Relaxed structures from a DFT study of these cases:
- tetrakis(ethylmethylamido)hafnium adsorbed on a full inhibitor layer of trimethoxy(propyl)silane (bound by Si(nPr)(OMe)3 → SiC6H15O3* + ½ H2; 1.9 per nm²) on bare Ru(0001)
- the reaction Hf(NEtMe)4 → C12H31HfN4* + H* (by C-H scission; Hf(NEtMe)4 = tetrakis(ethylmethylamido)hafnium) at a full inhibitor layer of trimethoxy(propyl)silane (bound by Si(nPr)(OMe)3 → SiC6H15O3* + ½ H2; 1.9 per nm²) on bare Ru(0001)
- the reaction Hf(NEtMe)4 → Hf(NEtMe)3* + NEtMe* (Hf(NEtMe)4 = tetrakis(ethylmethylamido)hafnium) at a full inhibitor layer of trimethoxy(propyl)silane (bound by Si(nPr)(OMe)3 → SiC6H15O3* + ½ H2; 1.9 per nm²) on bare Ru(0001)
- the reaction [C6H15O3Si]* + Hf(NEtMe)4 → NEtMe* + [C6H15O3Si]Hf(NEtMe)3* (Hf(NEtMe)4 = tetrakis(ethylmethylamido)hafnium) at a full inhibitor layer of trimethoxy(propyl)silane (bound by Si(nPr)(OMe)3 → SiC6H15O3* + ½ H2; 1.9 per nm²) on bare Ru(0001)
- tetrakis(ethylmethylamido)hafnium adsorbed on a full inhibitor layer of trimethoxy(propyl)silane (bound by Si(nPr)(OMe)3 → SiC6H15O3* + ½ H2; 1.9 per nm²), less one molecule per cell, on bare Ru(0001)
- the reaction Hf(NEtMe)4 → C12H31HfN4* + H* (by C-H scission; Hf(NEtMe)4 = tetrakis(ethylmethylamido)hafnium) at a full inhibitor layer of trimethoxy(propyl)silane (bound by Si(nPr)(OMe)3 → SiC6H15O3* + ½ H2; 1.9 per nm²), less one molecule per cell, on bare Ru(0001)

They can include metastable forms and reference structures, such as a clean host or a free molecule. Learned potentials proposed many of the starting structures, and made any amorphous part.

A slab (C30H77HfN4O9Ru100Si3), relaxed in r2SCAN+rVV10 with the first 50 atoms held:
224
Lattice="13.485 0 0 -6.7425 11.6784 0 0 0 32.5" pbc="T T F"
Ru 0 1.557 6
Ru 2.697 1.557 6
Ru 5.394 1.557 6
Ru 8.091 1.557 6
Ru 10.788 1.557 6
Ru -1.349 3.893 6
Ru 1.348 3.893 6
Ru 4.045 3.893 6
Ru 6.742 3.893 6
Ru 9.439 3.893 6
Ru -2.697 6.229 6
Ru 0 6.229 6
Ru 2.697 6.229 6
Ru 5.394 6.229 6
Ru 8.091 6.229 6
Ru -4.046 8.564 6
Ru -1.349 8.564 6
Ru 1.348 8.564 6
Ru 4.045 8.564 6
Ru 6.742 8.564 6
Ru -5.394 10.9 6
Ru -2.697 10.9 6
Ru 0 10.9 6
Ru 2.697 10.9 6
Ru 5.394 10.9 6
Ru 1.348 0.779 8.126
Ru 4.045 0.779 8.126
Ru 6.742 0.779 8.126
Ru 9.439 0.779 8.126
Ru 12.136 0.779 8.126
Ru 0 3.114 8.126
Ru 2.697 3.114 8.126
Ru 5.394 3.114 8.126
Ru 8.091 3.114 8.126
Ru 10.788 3.114 8.126
Ru -1.349 5.45 8.126
Ru 1.348 5.45 8.126
Ru 4.045 5.45 8.126
Ru 6.742 5.45 8.126
Ru 9.439 5.45 8.126
Ru -2.697 7.786 8.126
Ru 0 7.786 8.126
Ru 2.697 7.786 8.126
Ru 5.394 7.786 8.126
Ru 8.091 7.786 8.126
Ru -4.046 10.121 8.126
Ru -1.349 10.121 8.126
Ru 1.348 10.121 8.126
Ru 4.045 10.121 8.126
Ru 6.742 10.121 8.126
Ru -1.354 3.897 10.232
Ru 1.342 3.897 10.241
Ru 2.709 6.22 10.242
Ru 5.396 6.226 10.227
Ru -1.351 8.576 10.243
Ru 4.046 8.563 10.244
Ru -2.694 10.896 10.248
Ru 5.388 10.902 10.245
Ru 8.088 1.55 10.256
Ru -0.001 1.558 10.254
Ru 2.689 1.557 10.25
Ru 5.401 1.551 10.252
Ru 10.784 1.558 10.263
Ru 4.054 3.902 10.251
Ru 6.735 3.9 10.252
Ru 9.445 3.887 10.25
Ru -2.696 6.214 10.257
Ru -0.008 6.211 10.262
Ru 8.093 6.238 10.265
Ru -4.058 8.566 10.267
Ru 1.351 8.568 10.266
Ru 6.748 8.567 10.259
Ru -5.394 10.893 10.256
Ru 0.005 10.903 10.257
Ru 2.69 10.911 10.269
Ru 1.339 0.803 12.301
Ru 4.034 0.785 12.263
Ru 12.133 0.798 12.28
Ru -0.026 3.108 12.312
Ru 2.708 3.079 12.293
Ru 5.389 3.125 12.295
Ru 8.076 3.113 12.266
Ru 10.828 3.108 12.283
Ru 1.385 5.448 12.314
Ru 6.7 5.435 12.287
Ru 9.404 5.379 12.331
Ru -2.673 7.766 12.296
Ru 0.002 7.792 12.28
Ru 2.727 7.805 12.27
Ru 5.359 7.799 12.278
Ru -4.021 10.14 12.331
Ru -1.355 10.119 12.274
Ru 4.056 10.107 12.27
Ru 6.701 10.138 12.333
Ru 6.703 0.781 12.369
Ru 9.468 0.81 12.353
Ru 3.991 5.447 12.37
Ru -1.38 5.504 12.377
Ru 8.055 7.768 12.36
Ru 1.366 10.109 12.35
H 1.342 2.321 13.394
C 2.895 5.58 14.245
C -1.769 6.672 14.229
H -2.628 7.439 14.205
H 0.153 7.857 14.229
H 1.752 5.579 14.264
C 6.405 0.704 14.545
H 6.61 5.962 14.512
C 7.975 7.652 14.527
O 9.49 5.008 14.593
H 3.145 6.595 14.581
O -4.041 10.134 14.606
O 1.385 10.167 14.645
O 6.748 10.17 14.579
H 3.813 0.169 14.674
O 9.346 0.866 14.723
H 4.754 2.066 14.727
H 6.295 2.858 14.656
H 8.69 3.105 14.678
H -1.022 11.537 14.722
H 0.137 4.197 14.805
H 8.884 7.124 14.809
C -0.605 7.388 14.925
H 4.935 11.019 14.855
H 5.846 7.454 14.96
H 2.038 8.273 15.032
H 3.323 9.489 15.02
H 11.15 1.752 15.069
C 5.786 1.991 15.102
H 2.956 3.584 15.09
H 7.589 4.432 15.12
C 6.782 6.888 15.104
Si 8.066 9.342 15.13
Si 7.971 0.068 15.183
H 13.045 0.401 15.24
C 8.606 4.066 15.202
H -1.548 9.292 15.241
H 2.17 0.362 15.296
H 4.426 4.535 15.301
C 3.326 4.588 15.333
Si -2.547 5.407 15.303
C 2.289 9.293 15.325
C 5.921 11.056 15.32
C -3.712 11.366 15.262
H 0.012 6.658 15.464
O -1.758 4.022 15.632
C 10.336 1.33 15.655
C -0.353 3.873 15.732
C -1.056 8.517 15.839
H -0.123 2.82 15.896
H 10.678 0.511 16.286
H 9.919 2.101 16.299
H 8.859 3.93 16.257
H -3.346 11.16 16.27
H -0.21 8.967 16.359
H 2.186 9.409 16.407
H 5.879 10.744 16.366
C 5.753 2.174 16.62
H 0.039 4.458 16.575
C 6.956 6.501 16.578
H -1.768 8.147 16.579
N 2.9 4.925 16.689
H 2.786 7.065 16.674
O 8.186 0.024 16.819
H 6.334 5.643 16.846
O -2.93 6.048 16.778
H 7.996 6.233 16.778
O -5.497 9.619 16.752
H 5.223 3.094 16.887
H 4.416 6.406 16.91
H 6.759 2.225 17.047
H 5.232 1.346 17.107
C 3.354 6.243 17.124
H 6.695 7.331 17.239
H -4.072 8.184 17.297
H -0.454 11.018 17.373
H 0.592 6.785 17.526
H 1.538 0.415 17.553
H -0.61 1.455 17.705
C -4.576 9.074 17.686
C 0.551 11.174 17.779
H 2.991 1.356 17.936
C -2.873 5.372 18.023
H -3.822 9.822 17.951
H 9.844 4.594 18.097
H -1.894 4.912 18.183
H 3.232 6.365 18.216
H 0.925 10.214 18.151
C 1.973 1.125 18.268
N 1.182 2.341 18.354
Hf 2.13 4.151 18.401
C -0.234 2.072 18.54
H -0.774 3.022 18.487
H 7.222 0.19 18.619
C 0.375 6.759 18.595
H 8.365 8.799 18.592
H 5.16 4.875 18.683
H -0.703 6.94 18.712
H -3.052 6.104 18.813
H 0.897 7.615 19.053
H 2.063 0.601 19.231
N 0.767 5.484 19.156
H 5.755 3.513 19.638
C 5.02 4.334 19.621
N 3.666 3.83 19.721
H -0.131 0.382 19.914
H 11.82 1.251 19.939
C -0.583 1.374 19.852
H 5.284 5.024 20.435
H -0.795 5.261 20.549
C 0.308 5.291 20.523
H -0.236 1.96 20.707
H 4.217 2.134 20.828
H 2.494 2.483 20.788
C 3.48 2.955 20.87
H 0.642 4.3 20.861
H 0.362 7.322 21.307
C 0.799 6.344 21.514
H 1.886 6.438 21.459
C 3.586 3.644 22.229
H 2.845 4.441 22.315
H 4.573 4.081 22.383
H 0.525 6.069 22.535
H 3.414 2.926 23.034

A slab (C18H45O9Ru100Si3), relaxed in r2SCAN+rVV10 with the first 50 atoms held:
175
Lattice="13.485 0 0 -6.7425 11.6784 0 0 0 27.5" pbc="T T F"
Ru 0 1.557 6
Ru 2.697 1.557 6
Ru 5.394 1.557 6
Ru 8.091 1.557 6
Ru 10.788 1.557 6
Ru -1.349 3.893 6
Ru 1.348 3.893 6
Ru 4.045 3.893 6
Ru 6.742 3.893 6
Ru 9.439 3.893 6
Ru -2.697 6.229 6
Ru 0 6.229 6
Ru 2.697 6.229 6
Ru 5.394 6.229 6
Ru 8.091 6.229 6
Ru -4.046 8.564 6
Ru -1.349 8.564 6
Ru 1.348 8.564 6
Ru 4.045 8.564 6
Ru 6.742 8.564 6
Ru -5.394 10.9 6
Ru -2.697 10.9 6
Ru 0 10.9 6
Ru 2.697 10.9 6
Ru 5.394 10.9 6
Ru 1.348 0.779 8.126
Ru 4.045 0.779 8.126
Ru 6.742 0.779 8.126
Ru 9.439 0.779 8.126
Ru 12.136 0.779 8.126
Ru 0 3.114 8.126
Ru 2.697 3.114 8.126
Ru 5.394 3.114 8.126
Ru 8.091 3.114 8.126
Ru 10.788 3.114 8.126
Ru -1.349 5.45 8.126
Ru 1.348 5.45 8.126
Ru 4.045 5.45 8.126
Ru 6.742 5.45 8.126
Ru 9.439 5.45 8.126
Ru -2.697 7.786 8.126
Ru 0 7.786 8.126
Ru 2.697 7.786 8.126
Ru 5.394 7.786 8.126
Ru 8.091 7.786 8.126
Ru -4.046 10.121 8.126
Ru -1.349 10.121 8.126
Ru 1.348 10.121 8.126
Ru 4.045 10.121 8.126
Ru 6.742 10.121 8.126
Ru 0.003 1.558 10.25
Ru 2.69 1.557 10.244
Ru -1.35 3.898 10.234
Ru 1.348 3.899 10.242
Ru 9.444 3.889 10.249
Ru -0.003 6.213 10.249
Ru 2.693 6.229 10.247
Ru 5.391 6.228 10.24
Ru -1.354 8.575 10.242
Ru 5.389 10.9 10.246
Ru 5.398 1.554 10.251
Ru 8.088 1.55 10.255
Ru 10.788 1.56 10.261
Ru 4.046 3.896 10.251
Ru 6.736 3.895 10.251
Ru -2.694 6.22 10.257
Ru 8.095 6.239 10.265
Ru -4.056 8.566 10.269
Ru 1.354 8.569 10.266
Ru 4.042 8.567 10.252
Ru 6.752 8.567 10.262
Ru -5.394 10.9 10.266
Ru -2.696 10.899 10.254
Ru 0.004 10.902 10.26
Ru 2.693 10.907 10.27
Ru 1.348 0.83 12.288
Ru 4.019 0.797 12.271
Ru 9.471 0.812 12.346
Ru 12.149 0.806 12.278
Ru 0.007 3.11 12.298
Ru 2.688 3.118 12.297
Ru 5.373 3.132 12.298
Ru 8.08 3.115 12.263
Ru 10.823 3.114 12.279
Ru 1.381 5.431 12.294
Ru 4.019 5.444 12.298
Ru 6.714 5.42 12.278
Ru 9.414 5.38 12.338
Ru -2.671 7.765 12.305
Ru 0.018 7.779 12.285
Ru 2.715 7.757 12.288
Ru 5.355 7.788 12.295
Ru -4.027 10.143 12.347
Ru -1.36 10.123 12.275
Ru 1.369 10.107 12.35
Ru 4.053 10.114 12.271
Ru 6.71 10.157 12.335
Ru 6.707 0.776 12.368
Ru -1.362 5.506 12.382
Ru 8.053 7.765 12.367
C -1.725 6.682 14.229
H -2.612 7.424 14.209
H 0.187 7.894 14.238
H 6.249 6.095 14.442
H 5.603 7.734 14.444
C 7.786 7.638 14.531
C 6.446 0.715 14.55
H 6.322 2.875 14.594
O 9.592 4.98 14.608
O -4.074 10.078 14.634
O 1.435 10.168 14.636
O 6.729 10.215 14.575
O 9.394 0.881 14.663
H 0.185 4.332 14.734
H -0.984 11.554 14.743
H 3.841 0.069 14.786
H 4.791 2.072 14.754
H 11.077 2.004 14.926
H 8.425 3.305 14.85
H 8.565 6.975 14.911
C 6.403 7.094 14.898
C -0.574 7.421 14.925
H 2.219 8.289 14.914
H 4.927 11.091 14.892
H 13.06 0.48 15.142
C 5.838 2.017 15.089
Si 8.005 9.323 15.136
H 3.399 9.596 15.062
Si 8.029 0.079 15.158
H 7.615 4.851 15.173
H -1.514 9.333 15.2
C 8.544 4.298 15.297
C 2.371 9.302 15.295
C 5.936 11.145 15.303
C -3.72 11.285 15.336
H 2.185 0.31 15.355
Si -2.484 5.448 15.354
H -0.167 2.769 15.484
H 0.049 6.706 15.478
C 10.32 1.527 15.551
C -0.213 3.851 15.636
C -1.055 8.555 15.82
O -1.555 4.226 15.887
H 10.77 0.8 16.224
H 9.812 2.277 16.152
H 8.78 4.212 16.361
C 6.059 6.967 16.384
H -0.231 8.999 16.378
H 2.209 9.331 16.375
H 5.945 10.893 16.366
H -3.405 11.039 16.353
H 0.411 4.119 16.496
H 5.1 6.456 16.507
H -1.814 8.202 16.523
C 5.869 2.264 16.598
O 8.29 0.05 16.787
H 5.399 3.224 16.83
O -3.086 6.077 16.76
O 7.932 9.595 16.758
H 6.826 6.388 16.907
H 5.995 7.944 16.867
H 6.891 2.282 16.987
H 5.322 1.488 17.14
H -4.519 7.87 17.326
H -0.353 11.091 17.379
C -4.791 8.86 17.703
C 0.66 11.233 17.769
H -1.528 5.476 18.009
C -2.495 5.984 18.041
H -3.873 9.402 17.955
H 1.023 10.274 18.152
H -2.357 6.989 18.452
H 7.356 0.264 18.598
H 8.101 8.744 18.613
H 10.329 5.425 18.71

A slab (C30H77HfN4O9Ru100Si3), relaxed in r2SCAN+rVV10 with the first 50 atoms held:
224
Lattice="13.485 0 0 -6.7425 11.6784 0 0 0 32.5" pbc="T T F"
Ru 0 1.557 6
Ru 2.697 1.557 6
Ru 5.394 1.557 6
Ru 8.091 1.557 6
Ru 10.788 1.557 6
Ru -1.349 3.893 6
Ru 1.348 3.893 6
Ru 4.045 3.893 6
Ru 6.742 3.893 6
Ru 9.439 3.893 6
Ru -2.697 6.229 6
Ru 0 6.229 6
Ru 2.697 6.229 6
Ru 5.394 6.229 6
Ru 8.091 6.229 6
Ru -4.046 8.564 6
Ru -1.349 8.564 6
Ru 1.348 8.564 6
Ru 4.045 8.564 6
Ru 6.742 8.564 6
Ru -5.394 10.9 6
Ru -2.697 10.9 6
Ru 0 10.9 6
Ru 2.697 10.9 6
Ru 5.394 10.9 6
Ru 1.348 0.779 8.126
Ru 4.045 0.779 8.126
Ru 6.742 0.779 8.126
Ru 9.439 0.779 8.126
Ru 12.136 0.779 8.126
Ru 0 3.114 8.126
Ru 2.697 3.114 8.126
Ru 5.394 3.114 8.126
Ru 8.091 3.114 8.126
Ru 10.788 3.114 8.126
Ru -1.349 5.45 8.126
Ru 1.348 5.45 8.126
Ru 4.045 5.45 8.126
Ru 6.742 5.45 8.126
Ru 9.439 5.45 8.126
Ru -2.697 7.786 8.126
Ru 0 7.786 8.126
Ru 2.697 7.786 8.126
Ru 5.394 7.786 8.126
Ru 8.091 7.786 8.126
Ru -4.046 10.121 8.126
Ru -1.349 10.121 8.126
Ru 1.348 10.121 8.126
Ru 4.045 10.121 8.126
Ru 6.742 10.121 8.126
Ru 8.106 1.549 10.228
Ru 0.004 1.552 10.244
Ru 2.689 1.563 10.247
Ru 5.386 1.555 10.245
Ru 10.781 1.553 10.238
Ru 4.035 3.886 10.248
Ru 9.45 3.896 10.25
Ru -2.688 6.227 10.247
Ru 5.386 6.233 10.244
Ru 8.09 6.242 10.248
Ru -1.344 8.567 10.239
Ru 4.044 8.566 10.249
Ru -1.344 3.898 10.261
Ru 1.345 3.895 10.272
Ru 6.736 3.897 10.26
Ru -0.001 6.221 10.264
Ru 2.689 6.22 10.258
Ru -4.053 8.566 10.264
Ru 1.344 8.56 10.253
Ru 6.75 8.564 10.259
Ru -5.393 10.895 10.263
Ru -2.693 10.905 10.259
Ru 0.004 10.9 10.255
Ru 2.699 10.909 10.26
Ru 5.39 10.899 10.258
Ru 1.344 0.774 12.273
Ru 4.044 0.768 12.282
Ru 6.755 0.797 12.31
Ru 12.097 0.766 12.271
Ru -0.029 3.079 12.332
Ru 5.392 3.127 12.27
Ru 10.769 3.116 12.274
Ru 8.099 3.151 12.287
Ru 6.735 5.443 12.282
Ru 9.432 5.443 12.271
Ru 1.361 5.476 12.324
Ru 4.048 5.465 12.289
Ru -2.667 7.789 12.278
Ru -0.002 7.792 12.284
Ru 2.716 7.766 12.289
Ru 5.341 7.788 12.286
Ru -4.011 10.125 12.333
Ru -1.335 10.117 12.279
Ru 1.35 10.081 12.331
Ru 4.046 10.13 12.286
Ru 6.716 10.136 12.341
Ru 9.404 0.81 12.424
Ru 2.703 3.098 12.39
Ru -1.369 5.464 12.423
Ru 8.083 7.749 12.383
H 7.039 0.962 14.148
C 8.2 1.155 14.237
H 7.911 3.375 14.299
N 3.033 2.919 14.4
H 5.773 3.141 14.468
H 6.685 5.799 14.539
H -2.448 7.595 14.523
O -0.319 2.985 14.601
H 3.948 4.793 14.588
C -1.653 5.596 14.635
H 5.823 7.319 14.599
C 7.984 7.528 14.595
O -4.02 10.045 14.573
O 6.827 10.164 14.629
O 1.444 10.044 14.655
H 1.878 1.225 14.771
H 10.324 3.022 14.777
H -2.627 5.116 14.78
H 1.299 8.034 14.826
H 4.905 10.833 14.801
H -0.066 0.97 14.893
H 11.736 1.512 14.881
H 8.866 6.936 14.876
H 2.955 8.653 14.924
C 8.239 2.519 14.952
C 6.707 6.804 15.018
H -0.765 7.552 14.952
H -2.631 11.509 14.954
C 3.862 3.839 15.14
O 1.204 5.135 15.126
C -1.713 7.031 15.14
Si 8.122 9.25 15.142
H -2.037 9.854 15.109
C -0.738 1.764 15.217
Si -0.319 4.524 15.195
C 1.917 8.835 15.232
C 2.47 1.994 15.278
C -2.892 10.509 15.311
C 5.239 3.289 15.421
C 5.602 10.218 15.371
Si 1.641 11.481 15.44
H 5.167 9.222 15.487
C 9.558 2.933 15.558
H 7.481 2.529 15.742
H 2.627 6.465 15.7
H 5.203 2.319 15.923
H 3.182 1.519 15.965
H 1.72 2.547 16.007
H 9.442 3.911 16.032
H 5.841 3.978 16.016
H 3.372 4.064 16.107
C 1.753 5.966 16.121
H -0.71 1.853 16.308
H 9.911 2.221 16.306
H 1.851 8.866 16.325
O 3.04 11.323 16.288
H -3.126 10.531 16.379
H 5.789 10.659 16.352
C 6.464 6.602 16.515
H 1.036 6.703 16.49
C -2.128 7.199 16.599
O 0.426 11.649 16.555
H 5.522 6.07 16.682
H -3.073 6.684 16.791
O -5.383 9.607 16.763
H -0.309 9.72 16.817
O -0.29 4.16 16.934
H -2.265 8.252 16.858
H 2.109 5.392 16.995
H 7.267 6.016 16.975
H 6.4 7.559 17.039
H -2.315 4.569 17.119
H -1.382 6.785 17.282
H 1.176 0.496 17.376
C -0.027 10.608 17.395
H 8.73 7.821 17.627
C 3.279 11.676 17.63
H 10.914 0.631 17.684
C -1.533 4.041 17.658
H 11.681 2.989 17.761
C -4.925 8.872 17.87
H -0.909 10.958 17.937
H 3.35 0.803 18.041
H 9.18 0.542 18.072
H 4.947 1.522 18.091
Hf 1.409 3.249 18.149
H 5.195 3.844 18.143
H 0.736 10.318 18.13
H -3.987 9.295 18.249
H 3.467 10.773 18.223
H 6.499 11.524 18.17
C 0.688 0.397 18.352
H 0.067 6.158 18.432
N 3.373 2.839 18.535
C 3.97 1.512 18.6
H -1.405 4.481 18.648
H 2.386 7.1 18.644
H 3.886 4.871 18.745
H 7.813 8.924 18.669
C 4.342 3.881 18.833
N 0.423 1.697 18.947
H -5.406 11.443 18.97
H 1.141 8.183 19.283
C 0.607 6.091 19.377
C 1.635 7.22 19.43
N 1.165 4.756 19.487
H 12.071 1.185 19.807
H 4.74 3.799 19.854
H 4.613 -0.001 20.019
C 4.138 0.984 20.023
C -0.457 1.647 20.102
H -0.137 6.25 20.176
H -0.683 2.674 20.404
H 2.154 7.257 20.389
H 3.163 0.894 20.507
H 4.759 1.648 20.628
C 1.682 4.481 20.822
H 2.085 3.467 20.875
H -6.427 11.52 21.045
H 2.491 5.165 21.109
C 0.109 0.884 21.296
H 1.038 1.342 21.641
H 0.886 4.568 21.576
H 12.881 0.892 22.122

A slab (C30H77HfN4O9Ru100Si3), relaxed in r2SCAN+rVV10 with the first 50 atoms held:
224
Lattice="13.485 0 0 -6.7425 11.6784 0 0 0 32.5" pbc="T T F"
Ru 0 1.557 6
Ru 2.697 1.557 6
Ru 5.394 1.557 6
Ru 8.091 1.557 6
Ru 10.788 1.557 6
Ru -1.349 3.893 6
Ru 1.348 3.893 6
Ru 4.045 3.893 6
Ru 6.742 3.893 6
Ru 9.439 3.893 6
Ru -2.697 6.229 6
Ru 0 6.229 6
Ru 2.697 6.229 6
Ru 5.394 6.229 6
Ru 8.091 6.229 6
Ru -4.046 8.564 6
Ru -1.349 8.564 6
Ru 1.348 8.564 6
Ru 4.045 8.564 6
Ru 6.742 8.564 6
Ru -5.394 10.9 6
Ru -2.697 10.9 6
Ru 0 10.9 6
Ru 2.697 10.9 6
Ru 5.394 10.9 6
Ru 1.348 0.779 8.126
Ru 4.045 0.779 8.126
Ru 6.742 0.779 8.126
Ru 9.439 0.779 8.126
Ru 12.136 0.779 8.126
Ru 0 3.114 8.126
Ru 2.697 3.114 8.126
Ru 5.394 3.114 8.126
Ru 8.091 3.114 8.126
Ru 10.788 3.114 8.126
Ru -1.349 5.45 8.126
Ru 1.348 5.45 8.126
Ru 4.045 5.45 8.126
Ru 6.742 5.45 8.126
Ru 9.439 5.45 8.126
Ru -2.697 7.786 8.126
Ru 0 7.786 8.126
Ru 2.697 7.786 8.126
Ru 5.394 7.786 8.126
Ru 8.091 7.786 8.126
Ru -4.046 10.121 8.126
Ru -1.349 10.121 8.126
Ru 1.348 10.121 8.126
Ru 4.045 10.121 8.126
Ru 6.742 10.121 8.126
Ru 8.104 1.546 10.231
Ru 10.783 1.548 10.246
Ru -0.007 1.558 10.249
Ru 2.703 1.556 10.234
Ru 4.035 3.897 10.239
Ru 9.457 3.895 10.249
Ru 2.697 6.225 10.248
Ru 5.389 6.232 10.244
Ru 8.094 6.242 10.247
Ru -1.343 8.566 10.244
Ru 4.043 8.565 10.244
Ru 5.387 1.547 10.257
Ru -1.345 3.897 10.255
Ru 1.343 3.897 10.253
Ru 6.74 3.9 10.256
Ru -2.685 6.223 10.251
Ru -0.008 6.226 10.259
Ru -4.055 8.565 10.264
Ru 1.344 8.558 10.255
Ru 6.747 8.563 10.256
Ru -5.391 10.895 10.268
Ru -2.689 10.906 10.261
Ru 0.002 10.895 10.259
Ru 2.699 10.91 10.264
Ru 5.391 10.899 10.255
Ru 1.301 0.798 12.271
Ru 6.764 0.777 12.312
Ru 12.101 0.775 12.287
Ru -0.023 3.103 12.298
Ru 2.728 3.073 12.348
Ru 8.105 3.138 12.286
Ru 10.802 3.102 12.29
Ru 5.395 3.159 12.261
Ru 1.367 5.448 12.296
Ru 6.73 5.449 12.292
Ru 9.445 5.439 12.269
Ru 4.044 5.468 12.292
Ru -2.666 7.788 12.269
Ru -0.006 7.795 12.289
Ru 2.722 7.767 12.29
Ru 5.341 7.773 12.279
Ru -4.013 10.103 12.328
Ru -1.334 10.116 12.284
Ru 1.356 10.062 12.34
Ru 4.045 10.126 12.286
Ru 6.712 10.12 12.343
Ru 4.025 0.839 12.364
Ru 9.396 0.805 12.427
Ru -1.347 5.447 12.446
Ru 8.086 7.744 12.379
N 3.348 1.977 14.107
H 7.838 3.354 14.143
H 7.012 0.769 14.151
C 8.142 1.097 14.23
H 1.529 0.839 14.277
H 5.065 3.159 14.439
H 7.004 5.598 14.441
O -4.047 10.016 14.548
C 8.11 7.452 14.583
H -2.372 7.616 14.603
O 6.81 10.066 14.621
H 2.171 4.683 14.688
H -2.69 5.247 14.705
C -1.645 5.606 14.673
H 1.259 6.216 14.656
H 2.625 8.226 14.723
H 9.084 6.987 14.796
O 1.585 9.997 14.792
C 2.217 1.476 14.871
C 8.075 2.5 14.853
H 6.011 6.96 14.899
H -0.661 7.537 14.866
H 4.892 10.717 14.875
H -2.538 11.333 14.933
C 4.25 2.687 15.024
H 10.206 2.746 15.023
H -0.35 0.913 15.149
C 7.002 6.524 15.071
Si 8.122 9.179 15.132
H -2.082 9.636 15.058
O -0.757 2.91 15.154
C -1.603 7.053 15.165
H 5.127 9 15.245
H 1.62 2.305 15.268
C 1.761 5.488 15.305
C 5.568 9.998 15.335
C -2.873 10.358 15.28
H 7.201 2.572 15.509
H 3.704 3.535 15.469
C 2.078 8.838 15.455
Si 1.745 11.487 15.484
C 9.306 2.926 15.62
H 2.509 0.82 15.701
H 5.566 1.113 15.73
Si -0.763 4.423 15.701
C -0.798 1.65 15.817
H 9.252 3.992 15.852
H 2.541 5.979 15.883
H 1.246 8.257 15.863
H 11.65 1.358 15.983
C 4.881 1.857 16.132
O 0.786 4.928 16.236
H 2.767 9.112 16.26
O 3.197 11.577 16.255
H 5.74 10.25 16.385
H -3.092 10.383 16.351
C 7.11 6.044 16.518
H 9.383 2.369 16.556
H -0.353 9.787 16.594
H 4.143 1.338 16.746
H 6.431 5.205 16.7
H 8.127 5.704 16.741
C -1.841 7.267 16.657
O 0.642 11.604 16.713
H -0.243 1.677 16.763
H 5.452 2.51 16.799
O -5.4 9.54 16.751
H -2.057 8.31 16.895
H -2.684 6.661 17.003
H 6.861 6.84 17.226
H -0.963 6.986 17.25
C -0.054 10.544 17.325
H 2.438 2.728 17.4
O -1.119 4.34 17.395
H 3.641 4.584 17.546
H 4.328 6.191 17.477
H -4.51 7.847 17.576
H 11.171 2.68 17.738
C 3.361 11.521 17.657
H 10.344 4.251 17.846
C -4.832 8.857 17.841
H -0.955 10.944 17.8
H 11.141 0.1 17.889
H 3.166 10.514 18.046
C 11.268 3.715 18.062
C 3.793 5.494 18.142
H 0.557 10.058 18.098
H 9.435 0.54 18.172
H 1.859 1.272 18.195
H 3.105 8.055 18.209
H -3.962 9.407 18.222
C 2.249 2.284 18.382
Hf 0.802 4.913 18.426
N 2.497 6.055 18.503
H 7.915 8.784 18.647
H 3.222 2.187 18.881
H 5.617 4.703 19.003
C 2.597 7.427 18.955
N 1.301 3.087 19.13
H -2.015 3.747 19.132
H -2.21 6.171 19.114
H 1.603 7.848 19.125
C 4.675 5.145 19.336
H -1.098 8.397 19.305
N -0.314 5.8 19.865
H 4.916 6.029 19.93
H 3.161 7.526 19.895
H 4.164 4.427 19.982
C -1.621 6.414 19.999
H 0.363 1.474 20.077
C -1.589 7.932 20.161
H -2.606 8.326 20.226
C 0.821 2.441 20.341
H 0.024 3.057 20.768
H -2.146 5.971 20.86
H 2.677 1.538 21.036
H 1.421 5.332 20.973
C 0.458 5.842 21.102
H -1.06 8.235 21.066
C 1.897 2.21 21.398
H 0.689 6.864 21.424
H 2.369 3.153 21.682
H -0.073 5.336 21.921
H 1.462 1.76 22.293
